Relaxed structures from a DFT study of an ordered alloy with Al on 1 of 16 Si sites in Si (Fd-3m); neutral Si15Al cell of symmetry F-43m, in shear on (111) along [11-2]

They can include metastable forms, forms that only their symmetry keeps from distorting, and reference structures, such as a clean host or a free molecule. Many lattices were held, and may come from another functional.

The crystal with its guest (Si15Al), relaxed in r2SCAN with the lattice free:
{"group": "F-43m", "cell": {"a": 10.943}, "sites": [["Al", "4a", 0, 0, 0], ["Si", "4b", 0, 0, 0.5], ["Si", "16e", 0.125, 0.125, 0.375], ["Si", "16e", 0.1274, 0.1274, 0.8726], ["Si", "24g", 0.0008, 0.25, 0.75]]}

The crystal with its guest (Si15Al), relaxed in r2SCAN with its shear strain held at 1.4% and its other strains free:
{"group": "Cm", "cell": {"a": 13.339, "b": 7.75, "c": 7.784, "beta": 125.49}, "sites": [["Al", "2a", 0.4995, 0.5, 0.999], ["Si", "2a", 0.0007, 0.5, 0.0004], ["Si", "2a", 0.3731, 0.5, 0.6183], ["Si", "2a", 0.3731, 0.5, 0.1287], ["Si", "2a", 0.3751, 0, 0.6251], ["Si", "2a", 0.3751, 0, 0.1254], ["Si", "2a", 0.4989, 0.5, 0.4988], ["Si", "2a", 0.4999, 0, 0.4997], ["Si", "4b", 0.1252, 0.2501, 0.6253], ["Si", "4b", 0.1274, 0.255, 0.1279], ["Si", "4b", 0.2498, 0.2508, 0.0004], ["Si", "4b", 0.2499, 0.2509, 0.4988]]}

The crystal with its guest (Si15Al), relaxed in r2SCAN with its shear strain held at 3.5% and its other strains free:
{"group": "Cm", "cell": {"a": 13.243, "b": 7.77, "c": 7.853, "beta": 125.85}, "sites": [["Al", "2a", 0.4989, 0.5, 0.9974], ["Si", "2a", 0.0004, 0.5, 0.9997], ["Si", "2a", 0.3738, 0.5, 0.6191], ["Si", "2a", 0.3739, 0.5, 0.1304], ["Si", "2a", 0.3751, 0, 0.6252], ["Si", "2a", 0.3752, 0, 0.1259], ["Si", "2a", 0.4987, 0.5, 0.4984], ["Si", "2a", 0.4996, 0, 0.4992], ["Si", "4b", 0.1255, 0.2503, 0.6258], ["Si", "4b", 0.1274, 0.2553, 0.1286], ["Si", "4b", 0.2495, 0.2507, 0.9997], ["Si", "4b", 0.2497, 0.251, 0.4983]]}

The crystal with its guest (Si15Al), relaxed in r2SCAN with its shear strain held at 7% and its other strains free:
{"group": "Cm", "cell": {"a": 13.098, "b": 7.808, "c": 7.968, "beta": 126.6}, "sites": [["Al", "2a", 0.4982, 0.5, 0.9957], ["Si", "2a", 0.0001, 0.5, 0.9991], ["Si", "2a", 0.3746, 0.5, 0.6195], ["Si", "2a", 0.3748, 0.5, 0.1324], ["Si", "2a", 0.3753, 0, 0.6254], ["Si", "2a", 0.3754, 0, 0.1265], ["Si", "2a", 0.4986, 0.5, 0.498], ["Si", "2a", 0.4993, 0, 0.4987], ["Si", "4b", 0.1261, 0.2505, 0.6266], ["Si", "4b", 0.1272, 0.2556, 0.129], ["Si", "4b", 0.2492, 0.2506, 0.9991], ["Si", "4b", 0.2494, 0.251, 0.4978]]}

The crystal with its guest (Si15Al), relaxed in r2SCAN with its shear strain held at 10.5% and its other strains free:
{"group": "Cm", "cell": {"a": 12.974, "b": 7.848, "c": 8.085, "beta": 127.51}, "sites": [["Al", "2a", 0.0025, 0, 0.0055], ["Si", "2a", 0.0003, 0.5, 0.0014], ["Si", "2a", 0.001, 0.5, 0.5018], ["Si", "2a", 0.0014, 0, 0.5022], ["Si", "2a", 0.1243, 0, 0.8661], ["Si", "2a", 0.1245, 0.5, 0.8731], ["Si", "2a", 0.1245, 0.5, 0.3746], ["Si", "2a", 0.1246, 0, 0.3805], ["Si", "4b", 0.2509, 0.249, 0.5026], ["Si", "4b", 0.2512, 0.2494, 0.0012], ["Si", "4b", 0.3731, 0.2443, 0.8709], ["Si", "4b", 0.3732, 0.2493, 0.3727]]}

The crystal with its guest (Si15Al), relaxed in r2SCAN with its shear strain held at 14% and its other strains free:
{"group": "Cm", "cell": {"a": 12.869, "b": 7.882, "c": 8.206, "beta": 128.5}, "sites": [["Al", "2a", 0.4965, 0.5, 0.9934], ["Si", "2a", 0.3756, 0, 0.6253], ["Si", "2a", 0.3757, 0, 0.1274], ["Si", "2a", 0.3764, 0.5, 0.6197], ["Si", "2a", 0.3767, 0.5, 0.1355], ["Si", "2a", 0.4985, 0, 0.4977], ["Si", "2a", 0.4986, 0.5, 0.4977], ["Si", "2a", 0.499, 0, 0.9979], ["Si", "4b", 0.1269, 0.2558, 0.1291], ["Si", "4b", 0.1275, 0.251, 0.6282], ["Si", "4b", 0.2484, 0.2508, 0.9985], ["Si", "4b", 0.2486, 0.2512, 0.4969]]}

The crystal with its guest (Si15Al), relaxed in r2SCAN with its shear strain held at 17.5% and its other strains free:
{"group": "Cm", "cell": {"a": 12.78, "b": 7.917, "c": 8.326, "beta": 129.6}, "sites": [["Al", "2a", 0.4955, 0.5, 0.9926], ["Si", "2a", 0.3759, 0, 0.6252], ["Si", "2a", 0.3759, 0, 0.1278], ["Si", "2a", 0.3774, 0.5, 0.6195], ["Si", "2a", 0.3778, 0.5, 0.1373], ["Si", "2a", 0.4978, 0, 0.4972], ["Si", "2a", 0.4981, 0, 0.9971], ["Si", "2a", 0.499, 0.5, 0.4981], ["Si", "4b", 0.1268, 0.2561, 0.1288], ["Si", "4b", 0.1284, 0.2514, 0.629], ["Si", "4b", 0.248, 0.2509, 0.9981], ["Si", "4b", 0.2482, 0.2512, 0.4966]]}

The crystal with its guest (Si15Al), relaxed in r2SCAN with its shear strain held at 21% and its other strains free:
{"group": "Cm", "cell": {"a": 12.7, "b": 7.947, "c": 8.446, "beta": 130.75}, "sites": [["Al", "2a", 0.4946, 0.5, 0.992], ["Si", "2a", 0.3762, 0, 0.6251], ["Si", "2a", 0.3763, 0, 0.1284], ["Si", "2a", 0.3785, 0.5, 0.6196], ["Si", "2a", 0.3788, 0.5, 0.1391], ["Si", "2a", 0.4969, 0, 0.996], ["Si", "2a", 0.497, 0, 0.4964], ["Si", "2a", 0.4993, 0.5, 0.4987], ["Si", "4b", 0.1269, 0.2565, 0.1287], ["Si", "4b", 0.1295, 0.2518, 0.63], ["Si", "4b", 0.2473, 0.251, 0.9974], ["Si", "4b", 0.2475, 0.2513, 0.4962]]}

The crystal with its guest (Si15Al), relaxed in r2SCAN with its shear strain held at 24.5% and its other strains free:
{"group": "Cm", "cell": {"a": 12.632, "b": 7.973, "c": 8.564, "beta": 131.94}, "sites": [["Al", "2a", 0.4936, 0.5, 0.9916], ["Si", "2a", 0.3767, 0, 0.6252], ["Si", "2a", 0.3768, 0, 0.1293], ["Si", "2a", 0.3797, 0.5, 0.6198], ["Si", "2a", 0.3797, 0.5, 0.1412], ["Si", "2a", 0.4953, 0, 0.9946], ["Si", "2a", 0.4961, 0, 0.4956], ["Si", "2a", 0.4998, 0.5, 0.4994], ["Si", "4b", 0.1273, 0.2571, 0.1287], ["Si", "4b", 0.1307, 0.2522, 0.631], ["Si", "4b", 0.2465, 0.2511, 0.9963], ["Si", "4b", 0.2467, 0.2514, 0.4957]]}

The crystal with its guest (Si15Al), relaxed in r2SCAN with its shear strain held at 28% and its other strains free:
{"group": "Cm", "cell": {"a": 12.581, "b": 7.988, "c": 8.684, "beta": 133.18}, "sites": [["Al", "2a", 0.4919, 0.5, 0.9907], ["Si", "2a", 0.3778, 0, 0.626], ["Si", "2a", 0.3779, 0, 0.1304], ["Si", "2a", 0.3809, 0.5, 0.1429], ["Si", "2a", 0.381, 0.5, 0.6198], ["Si", "2a", 0.4934, 0, 0.9931], ["Si", "2a", 0.4951, 0, 0.4948], ["Si", "2a", 0.5, 0.5, 0.4997], ["Si", "4b", 0.1279, 0.2574, 0.1287], ["Si", "4b", 0.1321, 0.2525, 0.6322], ["Si", "4b", 0.2454, 0.2511, 0.9955], ["Si", "4b", 0.2457, 0.2513, 0.4948]]}

The crystal with its guest (Si15Al), relaxed in r2SCAN with its shear strain held at 38.5% and its other strains free:
{"group": "Cm", "cell": {"a": 12.302, "b": 8.067, "c": 8.486, "beta": 132.83}, "sites": [["Al", "2a", 0.0022, 0, 0.0181], ["Si", "2a", 0.0003, 0.5, 0.0124], ["Si", "2a", 0.0006, 0.5, 0.4993], ["Si", "2a", 0.0012, 0, 0.5098], ["Si", "2a", 0.2344, 0.5, 0.8502], ["Si", "2a", 0.2471, 0, 0.866], ["Si", "2a", 0.2517, 0.5, 0.3703], ["Si", "2a", 0.2636, 0, 0.379], ["Si", "4b", 0.2498, 0.2511, 0.0078], ["Si", "4b", 0.2518, 0.2487, 0.5093], ["Si", "4b", 0.4986, 0.2422, 0.8691], ["Si", "4b", 0.4993, 0.2536, 0.3612]]}

The crystal with its guest (Si15Al), relaxed in r2SCAN with its shear strain held at 42% and its other strains free:
{"group": "Cm", "cell": {"a": 12.199, "b": 8.077, "c": 8.272, "beta": 131.48}, "sites": [["Al", "2a", 0.003, 0, 0.0256], ["Si", "2a", 0.0001, 0.5, 0.0148], ["Si", "2a", 0.001, 0.5, 0.4977], ["Si", "2a", 0.002, 0, 0.5107], ["Si", "2a", 0.2318, 0.5, 0.847], ["Si", "2a", 0.2466, 0, 0.864], ["Si", "2a", 0.2519, 0.5, 0.3679], ["Si", "2a", 0.2652, 0, 0.3786], ["Si", "4b", 0.2488, 0.2508, 0.0093], ["Si", "4b", 0.2533, 0.2488, 0.5121], ["Si", "4b", 0.4977, 0.2428, 0.8684], ["Si", "4b", 0.4994, 0.2541, 0.357]]}

The crystal with its guest (Si15Al), relaxed in r2SCAN with its shear strain held at 35% and its other strains free:
{"group": "Cm", "cell": {"a": 12.437, "b": 8.042, "c": 8.716, "beta": 134.23}, "sites": [["Al", "2a", 0.4993, 0.5, 0.9867], ["Si", "2a", 0.2366, 0.5, 0.6197], ["Si", "2a", 0.2478, 0, 0.6279], ["Si", "2a", 0.2526, 0.5, 0.1323], ["Si", "2a", 0.2639, 0, 0.1471], ["Si", "2a", 0.4997, 0.5, 0.4923], ["Si", "2a", 0.4998, 0, 0.5005], ["Si", "2a", 0.4999, 0, 0.9898], ["Si", "4b", 0.0001, 0.2467, 0.6359], ["Si", "4b", 0.0005, 0.2579, 0.1294], ["Si", "4b", 0.2493, 0.2512, 0.493], ["Si", "4b", 0.2502, 0.2487, 0.9936]]}

The crystal with its guest (Si15Al), relaxed in r2SCAN with its shear strain held at 31.5% and its other strains free:
{"group": "Cm", "cell": {"a": 12.536, "b": 8.011, "c": 8.801, "beta": 134.44}, "sites": [["Al", "2a", 0.4897, 0.5, 0.9893], ["Si", "2a", 0.0001, 0, 0.5], ["Si", "2a", 0.3789, 0, 0.6265], ["Si", "2a", 0.3791, 0, 0.1316], ["Si", "2a", 0.3818, 0.5, 0.1446], ["Si", "2a", 0.382, 0.5, 0.6195], ["Si", "2a", 0.4919, 0, 0.9917], ["Si", "2a", 0.494, 0, 0.494], ["Si", "4b", 0.1284, 0.2576, 0.1286], ["Si", "4b", 0.1338, 0.2528, 0.6339], ["Si", "4b", 0.2445, 0.2511, 0.9948], ["Si", "4b", 0.2445, 0.2512, 0.494]]}

The crystal with its guest (Si15Al), relaxed in PBEsol with the lattice free:
{"group": "F-43m", "cell": {"a": 10.933}, "sites": [["Al", "4d", 0.25, 0.25, 0.75], ["Si", "4c", 0.25, 0.25, 0.25], ["Si", "16e", 0.1226, 0.1226, 0.6226], ["Si", "16e", 0.125, 0.125, 0.125], ["Si", "24f", 0, 0, 0.2508]]}

The crystal with its guest (Si15Al), relaxed in PBEsol with its shear strain held at 1.4% and its other strains free:
{"group": "Cm", "cell": {"a": 13.326, "b": 7.743, "c": 7.777, "beta": 125.5}, "sites": [["Al", "2a", 0.4995, 0.5, 0.999], ["Si", "2a", 0.0006, 0.5, 0.0003], ["Si", "2a", 0.3731, 0.5, 0.6184], ["Si", "2a", 0.3732, 0.5, 0.1287], ["Si", "2a", 0.3751, 0, 0.6251], ["Si", "2a", 0.3751, 0, 0.1253], ["Si", "2a", 0.499, 0.5, 0.4989], ["Si", "2a", 0.4998, 0, 0.4996], ["Si", "4b", 0.1252, 0.2501, 0.6253], ["Si", "4b", 0.1274, 0.255, 0.1279], ["Si", "4b", 0.2498, 0.2508, 0.0003], ["Si", "4b", 0.2499, 0.2509, 0.4989]]}

The crystal with its guest (Si15Al), relaxed in PBEsol with its shear strain held at 3.5% and its other strains free:
{"group": "Cm", "cell": {"a": 13.231, "b": 7.762, "c": 7.846, "beta": 125.85}, "sites": [["Al", "2a", 0.4989, 0.5, 0.9974], ["Si", "2a", 0.0003, 0.5, 0.9996], ["Si", "2a", 0.3738, 0.5, 0.6191], ["Si", "2a", 0.3739, 0.5, 0.1304], ["Si", "2a", 0.3751, 0, 0.6253], ["Si", "2a", 0.3752, 0, 0.1258], ["Si", "2a", 0.4988, 0.5, 0.4985], ["Si", "2a", 0.4996, 0, 0.4991], ["Si", "4b", 0.1256, 0.2503, 0.6259], ["Si", "4b", 0.1275, 0.2552, 0.1286], ["Si", "4b", 0.2495, 0.2507, 0.9997], ["Si", "4b", 0.2497, 0.251, 0.4983]]}

The crystal with its guest (Si15Al), relaxed in PBEsol with its shear strain held at 7% and its other strains free:
{"group": "Cm", "cell": {"a": 13.085, "b": 7.801, "c": 7.96, "beta": 126.6}, "sites": [["Al", "2a", 0.0021, 0, 0.0045], ["Si", "2a", 0.0001, 0.5, 0.0012], ["Si", "2a", 0.0008, 0.5, 0.5015], ["Si", "2a", 0.0012, 0, 0.5019], ["Si", "2a", 0.1246, 0.5, 0.8735], ["Si", "2a", 0.1247, 0.5, 0.3745], ["Si", "2a", 0.1251, 0, 0.8675], ["Si", "2a", 0.1253, 0, 0.3806], ["Si", "4b", 0.2506, 0.249, 0.5023], ["Si", "4b", 0.2509, 0.2493, 0.0009], ["Si", "4b", 0.3727, 0.2446, 0.8709], ["Si", "4b", 0.3738, 0.2495, 0.3732]]}

The crystal with its guest (Si15Al), relaxed in PBEsol with its shear strain held at 10.5% and its other strains free:
{"group": "Cm", "cell": {"a": 12.959, "b": 7.843, "c": 8.075, "beta": 127.52}, "sites": [["Al", "2a", 0.0029, 0, 0.0059], ["Si", "2a", 0.0006, 0.5, 0.0017], ["Si", "2a", 0.0011, 0, 0.5021], ["Si", "2a", 0.0012, 0.5, 0.502], ["Si", "2a", 0.1242, 0, 0.866], ["Si", "2a", 0.1244, 0.5, 0.8731], ["Si", "2a", 0.1245, 0.5, 0.3745], ["Si", "2a", 0.1245, 0, 0.3809], ["Si", "4b", 0.251, 0.249, 0.5027], ["Si", "4b", 0.2513, 0.2493, 0.0011], ["Si", "4b", 0.373, 0.2492, 0.3723], ["Si", "4b", 0.373, 0.2445, 0.8708]]}

The crystal with its guest (Si15Al), relaxed in PBEsol with its shear strain held at 14% and its other strains free:
{"group": "Cm", "cell": {"a": 12.856, "b": 7.875, "c": 8.194, "beta": 128.56}, "sites": [["Al", "2a", 0.4959, 0.5, 0.9926], ["Si", "2a", 0.3758, 0, 0.6254], ["Si", "2a", 0.3758, 0, 0.1275], ["Si", "2a", 0.3765, 0.5, 0.6188], ["Si", "2a", 0.3769, 0.5, 0.1356], ["Si", "2a", 0.4983, 0, 0.4974], ["Si", "2a", 0.4985, 0, 0.9973], ["Si", "2a", 0.4992, 0.5, 0.498], ["Si", "4b", 0.127, 0.2558, 0.1293], ["Si", "4b", 0.1279, 0.2513, 0.6288], ["Si", "4b", 0.2482, 0.2508, 0.9985], ["Si", "4b", 0.2485, 0.2511, 0.497]]}

The crystal with its guest (Si15Al), relaxed in PBEsol with its shear strain held at 17.5% and its other strains free:
{"group": "Cm", "cell": {"a": 12.759, "b": 7.906, "c": 8.311, "beta": 129.65}, "sites": [["Al", "2a", 0.4945, 0.5, 0.9914], ["Si", "2a", 0.3761, 0, 0.6254], ["Si", "2a", 0.3762, 0, 0.1282], ["Si", "2a", 0.3775, 0.5, 0.6186], ["Si", "2a", 0.378, 0.5, 0.1377], ["Si", "2a", 0.4972, 0, 0.9962], ["Si", "2a", 0.4975, 0, 0.4968], ["Si", "2a", 0.4999, 0.5, 0.4987], ["Si", "4b", 0.1271, 0.2562, 0.1293], ["Si", "4b", 0.1291, 0.2518, 0.6299], ["Si", "4b", 0.2475, 0.2508, 0.9979], ["Si", "4b", 0.2478, 0.2511, 0.4964]]}

The crystal with its guest (Si15Al), relaxed in PBEsol with its shear strain held at 21% and its other strains free:
{"group": "Cm", "cell": {"a": 12.67, "b": 7.93, "c": 8.426, "beta": 130.78}, "sites": [["Al", "2a", 0.493, 0.5, 0.9906], ["Si", "2a", 0.0006, 0, 0.4999], ["Si", "2a", 0.3767, 0, 0.6257], ["Si", "2a", 0.3768, 0, 0.1291], ["Si", "2a", 0.3787, 0.5, 0.6191], ["Si", "2a", 0.379, 0.5, 0.1404], ["Si", "2a", 0.4954, 0, 0.9946], ["Si", "2a", 0.4966, 0, 0.4958], ["Si", "4b", 0.1275, 0.2568, 0.1292], ["Si", "4b", 0.1305, 0.2524, 0.6311], ["Si", "4b", 0.2467, 0.2508, 0.9968], ["Si", "4b", 0.2469, 0.2511, 0.4954]]}

The crystal with its guest (Si15Al), relaxed in PBEsol with its shear strain held at 24.5% and its other strains free:
{"group": "Cm", "cell": {"a": 12.603, "b": 7.941, "c": 8.545, "beta": 131.96}, "sites": [["Al", "2a", 0.4909, 0.5, 0.9893], ["Si", "2a", 0.0012, 0, 0.5008], ["Si", "2a", 0.3778, 0, 0.6263], ["Si", "2a", 0.3779, 0, 0.1304], ["Si", "2a", 0.38, 0.5, 0.1425], ["Si", "2a", 0.3802, 0.5, 0.6195], ["Si", "2a", 0.4933, 0, 0.9925], ["Si", "2a", 0.4955, 0, 0.4949], ["Si", "4b", 0.128, 0.2573, 0.1294], ["Si", "4b", 0.1322, 0.2529, 0.6325], ["Si", "4b", 0.2455, 0.2507, 0.9956], ["Si", "4b", 0.2458, 0.2511, 0.4943]]}

The crystal with its guest (Si15Al), relaxed in PBEsol with its shear strain held at 31.5% and its other strains free:
{"group": "Cm", "cell": {"a": 12.478, "b": 7.998, "c": 8.765, "beta": 134.5}, "sites": [["Al", "2a", 0.0153, 0, 0.0154], ["Si", "2a", 0.006, 0.5, 0.5062], ["Si", "2a", 0.0102, 0.5, 0.0103], ["Si", "2a", 0.1177, 0, 0.3817], ["Si", "2a", 0.1182, 0, 0.8536], ["Si", "2a", 0.1199, 0.5, 0.3723], ["Si", "2a", 0.12, 0.5, 0.8674], ["Si", "2a", 0.4972, 0.5, 0.4972], ["Si", "4b", 0.2562, 0.2492, 0.5076], ["Si", "4b", 0.2565, 0.2494, 0.0054], ["Si", "4b", 0.3636, 0.2463, 0.3636], ["Si", "4b", 0.3715, 0.2428, 0.8713]]}

The crystal with its guest (Si15Al), relaxed in PBEsol with its shear strain held at 35% and its other strains free:
{"group": "Cm", "cell": {"a": 12.376, "b": 8.01, "c": 8.669, "beta": 134.18}, "sites": [["Al", "2a", 0.0007, 0, 0.0209], ["Si", "2a", 0, 0.5, 0.4954], ["Si", "2a", 0.0002, 0.5, 0.0134], ["Si", "2a", 0.0004, 0, 0.5077], ["Si", "2a", 0.234, 0.5, 0.85], ["Si", "2a", 0.2473, 0, 0.8656], ["Si", "2a", 0.2522, 0.5, 0.3705], ["Si", "2a", 0.2651, 0, 0.3816], ["Si", "4b", 0.2483, 0.2507, 0.0062], ["Si", "4b", 0.2523, 0.2494, 0.5104], ["Si", "4b", 0.4996, 0.2429, 0.871], ["Si", "4b", 0.4997, 0.2544, 0.3599]]}

The crystal with its guest (Si15Al), relaxed in PBEsol with its shear strain held at 28% and its other strains free:
{"group": "Cm", "cell": {"a": 12.543, "b": 7.966, "c": 8.658, "beta": 133.24}, "sites": [["Al", "2a", 0.4879, 0.5, 0.9869], ["Si", "2a", 0.0019, 0, 0.5015], ["Si", "2a", 0.3787, 0, 0.6268], ["Si", "2a", 0.3792, 0, 0.1317], ["Si", "2a", 0.3808, 0.5, 0.1441], ["Si", "2a", 0.3814, 0.5, 0.6189], ["Si", "2a", 0.4917, 0, 0.9912], ["Si", "2a", 0.4948, 0, 0.4946], ["Si", "4b", 0.1282, 0.2571, 0.1291], ["Si", "4b", 0.1342, 0.2532, 0.6344], ["Si", "4b", 0.2445, 0.2506, 0.9952], ["Si", "4b", 0.2448, 0.251, 0.4935]]}

The crystal with its guest (Si15Al), relaxed in RPBE with the lattice free:
{"group": "F-43m", "cell": {"a": 11.061}, "sites": [["Al", "4d", 0.25, 0.25, 0.75], ["Si", "4c", 0.25, 0.25, 0.25], ["Si", "16e", 0.1226, 0.1226, 0.6226], ["Si", "16e", 0.125, 0.125, 0.125], ["Si", "24f", 0, 0, 0.2509]]}

The crystal with its guest (Si15Al), relaxed in RPBE with its shear strain held at 1.4% and its other strains free:
{"group": "Cm", "cell": {"a": 13.483, "b": 7.834, "c": 7.868, "beta": 125.5}, "sites": [["Al", "2a", 0.0005, 0, 0.001], ["Si", "2a", 0.0001, 0.5, 0.5003], ["Si", "2a", 0.0011, 0, 0.5013], ["Si", "2a", 0.1249, 0.5, 0.8746], ["Si", "2a", 0.1249, 0.5, 0.3749], ["Si", "2a", 0.1268, 0, 0.8714], ["Si", "2a", 0.1269, 0, 0.3816], ["Si", "2a", 0.4993, 0, 0.9995], ["Si", "4b", 0.2501, 0.249, 0.5012], ["Si", "4b", 0.2502, 0.2491, 0.9995], ["Si", "4b", 0.3726, 0.245, 0.8722], ["Si", "4b", 0.3748, 0.2499, 0.3747]]}

The crystal with its guest (Si15Al), relaxed in RPBE with its shear strain held at 3.5% and its other strains free:
{"group": "Cm", "cell": {"a": 13.388, "b": 7.853, "c": 7.938, "beta": 125.86}, "sites": [["Al", "2a", 0.4989, 0.5, 0.9975], ["Si", "2a", 0.0005, 0.5, 0.9999], ["Si", "2a", 0.3738, 0.5, 0.6191], ["Si", "2a", 0.3739, 0.5, 0.1303], ["Si", "2a", 0.3751, 0, 0.6252], ["Si", "2a", 0.3752, 0, 0.1258], ["Si", "2a", 0.4986, 0.5, 0.4984], ["Si", "2a", 0.4996, 0, 0.4992], ["Si", "4b", 0.1255, 0.2502, 0.6257], ["Si", "4b", 0.1274, 0.2552, 0.1284], ["Si", "4b", 0.2496, 0.2508, 0.9999], ["Si", "4b", 0.2497, 0.251, 0.4983]]}

The crystal with its guest (Si15Al), relaxed in RPBE with its shear strain held at 7% and its other strains free:
{"group": "Cm", "cell": {"a": 13.241, "b": 7.892, "c": 8.054, "beta": 126.61}, "sites": [["Al", "2a", 0.4981, 0.5, 0.9957], ["Si", "2a", 0.0002, 0.5, 0.9993], ["Si", "2a", 0.3746, 0.5, 0.6194], ["Si", "2a", 0.3749, 0.5, 0.1323], ["Si", "2a", 0.3753, 0, 0.6254], ["Si", "2a", 0.3754, 0, 0.1264], ["Si", "2a", 0.4985, 0.5, 0.4979], ["Si", "2a", 0.4993, 0, 0.4987], ["Si", "4b", 0.1261, 0.2505, 0.6266], ["Si", "4b", 0.1272, 0.2555, 0.1289], ["Si", "4b", 0.2492, 0.2507, 0.9993], ["Si", "4b", 0.2494, 0.2511, 0.4978]]}

The crystal with its guest (Si15Al), relaxed in RPBE with its shear strain held at 10.5% and its other strains free:
{"group": "Cm", "cell": {"a": 13.115, "b": 7.931, "c": 8.172, "beta": 127.51}, "sites": [["Al", "2a", 0.4974, 0.5, 0.9945], ["Si", "2a", 0.3754, 0.5, 0.6194], ["Si", "2a", 0.3754, 0, 0.6254], ["Si", "2a", 0.3755, 0, 0.1269], ["Si", "2a", 0.3757, 0.5, 0.1339], ["Si", "2a", 0.4985, 0.5, 0.4978], ["Si", "2a", 0.499, 0, 0.4983], ["Si", "2a", 0.4998, 0, 0.9988], ["Si", "4b", 0.1267, 0.2507, 0.6273], ["Si", "4b", 0.1269, 0.2556, 0.129], ["Si", "4b", 0.2489, 0.2507, 0.999], ["Si", "4b", 0.2491, 0.2511, 0.4973]]}

The crystal with its guest (Si15Al), relaxed in RPBE with its shear strain held at 14% and its other strains free:
{"group": "Cm", "cell": {"a": 13.008, "b": 7.966, "c": 8.294, "beta": 128.51}, "sites": [["Al", "2a", 0.4965, 0.5, 0.9934], ["Si", "2a", 0.3756, 0, 0.6253], ["Si", "2a", 0.3757, 0, 0.1274], ["Si", "2a", 0.3764, 0.5, 0.6196], ["Si", "2a", 0.3767, 0.5, 0.1354], ["Si", "2a", 0.4985, 0, 0.4978], ["Si", "2a", 0.4986, 0.5, 0.4977], ["Si", "2a", 0.4991, 0, 0.998], ["Si", "4b", 0.1268, 0.2557, 0.1289], ["Si", "4b", 0.1275, 0.251, 0.6282], ["Si", "4b", 0.2485, 0.2508, 0.9986], ["Si", "4b", 0.2487, 0.2512, 0.497]]}

The crystal with its guest (Si15Al), relaxed in RPBE with its shear strain held at 17.5% and its other strains free:
{"group": "Cm", "cell": {"a": 12.914, "b": 7.999, "c": 8.414, "beta": 129.6}, "sites": [["Al", "2a", 0.4953, 0.5, 0.9924], ["Si", "2a", 0.3758, 0, 0.6252], ["Si", "2a", 0.376, 0, 0.1279], ["Si", "2a", 0.3774, 0.5, 0.6194], ["Si", "2a", 0.3777, 0.5, 0.1373], ["Si", "2a", 0.4979, 0, 0.4973], ["Si", "2a", 0.4982, 0, 0.9972], ["Si", "2a", 0.499, 0.5, 0.4982], ["Si", "4b", 0.1268, 0.256, 0.1288], ["Si", "4b", 0.1285, 0.2514, 0.6291], ["Si", "4b", 0.248, 0.2509, 0.9982], ["Si", "4b", 0.2482, 0.2513, 0.4966]]}

The crystal with its guest (Si15Al), relaxed in RPBE with its shear strain held at 21% and its other strains free:
{"group": "Cm", "cell": {"a": 12.827, "b": 8.029, "c": 8.532, "beta": 130.74}, "sites": [["Al", "2a", 0.4943, 0.5, 0.9916], ["Si", "2a", 0.3762, 0, 0.6252], ["Si", "2a", 0.3764, 0, 0.1286], ["Si", "2a", 0.3784, 0.5, 0.6195], ["Si", "2a", 0.3787, 0.5, 0.1392], ["Si", "2a", 0.4969, 0, 0.996], ["Si", "2a", 0.4971, 0, 0.4965], ["Si", "2a", 0.4995, 0.5, 0.4988], ["Si", "4b", 0.1269, 0.2564, 0.1287], ["Si", "4b", 0.1297, 0.2518, 0.6302], ["Si", "4b", 0.2473, 0.251, 0.9974], ["Si", "4b", 0.2475, 0.2514, 0.496]]}

The crystal with its guest (Si15Al), relaxed in RPBE with its shear strain held at 24.5% and its other strains free:
{"group": "Cm", "cell": {"a": 12.753, "b": 8.052, "c": 8.649, "beta": 131.93}, "sites": [["Al", "2a", 0.4929, 0.5, 0.9909], ["Si", "2a", 0.3769, 0, 0.6255], ["Si", "2a", 0.377, 0, 0.1295], ["Si", "2a", 0.3796, 0.5, 0.6195], ["Si", "2a", 0.3796, 0.5, 0.1412], ["Si", "2a", 0.4951, 0, 0.9944], ["Si", "2a", 0.4962, 0, 0.4956], ["Si", "2a", 0.5, 0.5, 0.4995], ["Si", "4b", 0.1273, 0.257, 0.1287], ["Si", "4b", 0.131, 0.2523, 0.6314], ["Si", "4b", 0.2464, 0.251, 0.9965], ["Si", "4b", 0.2467, 0.2513, 0.4954]]}

The crystal with its guest (Si15Al), relaxed in RPBE with its shear strain held at 28% and its other strains free:
{"group": "Cm", "cell": {"a": 12.704, "b": 8.063, "c": 8.769, "beta": 133.21}, "sites": [["Al", "2a", 0.4908, 0.5, 0.9897], ["Si", "2a", 0.0004, 0, 0.5001], ["Si", "2a", 0.3782, 0, 0.6263], ["Si", "2a", 0.3783, 0, 0.1308], ["Si", "2a", 0.3807, 0.5, 0.1431], ["Si", "2a", 0.3809, 0.5, 0.6194], ["Si", "2a", 0.493, 0, 0.9927], ["Si", "2a", 0.4952, 0, 0.495], ["Si", "4b", 0.1279, 0.2573, 0.1287], ["Si", "4b", 0.1327, 0.2526, 0.6328], ["Si", "4b", 0.2452, 0.251, 0.9955], ["Si", "4b", 0.2455, 0.2512, 0.4945]]}

The crystal with its guest (Si15Al), relaxed in RPBE with its shear strain held at 35% and its other strains free:
{"group": "Cm", "cell": {"a": 12.543, "b": 8.113, "c": 8.787, "beta": 134.21}, "sites": [["Al", "2a", 0.4993, 0.5, 0.9841], ["Si", "2a", 0.2359, 0.5, 0.6189], ["Si", "2a", 0.2477, 0, 0.6282], ["Si", "2a", 0.2527, 0.5, 0.1333], ["Si", "2a", 0.2646, 0, 0.1477], ["Si", "2a", 0.4997, 0.5, 0.4929], ["Si", "2a", 0.4998, 0, 0.5015], ["Si", "2a", 0.4998, 0, 0.9888], ["Si", "4b", 0.0002, 0.2466, 0.6375], ["Si", "4b", 0.0004, 0.2577, 0.1292], ["Si", "4b", 0.2487, 0.251, 0.4917], ["Si", "4b", 0.2508, 0.2491, 0.9938]]}

The crystal with its guest (Si15Al), relaxed in RPBE with its shear strain held at 31.5% and its other strains free:
{"group": "Cm", "cell": {"a": 12.645, "b": 8.091, "c": 8.88, "beta": 134.48}, "sites": [["Al", "2a", 0.4881, 0.5, 0.9878], ["Si", "2a", 0.0011, 0, 0.501], ["Si", "2a", 0.379, 0, 0.6265], ["Si", "2a", 0.3794, 0, 0.1319], ["Si", "2a", 0.3817, 0.5, 0.1451], ["Si", "2a", 0.3821, 0.5, 0.619], ["Si", "2a", 0.4911, 0, 0.9909], ["Si", "2a", 0.4943, 0, 0.4942], ["Si", "4b", 0.1282, 0.2575, 0.1284], ["Si", "4b", 0.1348, 0.253, 0.6348], ["Si", "4b", 0.2443, 0.2509, 0.9949], ["Si", "4b", 0.2444, 0.2512, 0.4936]]}
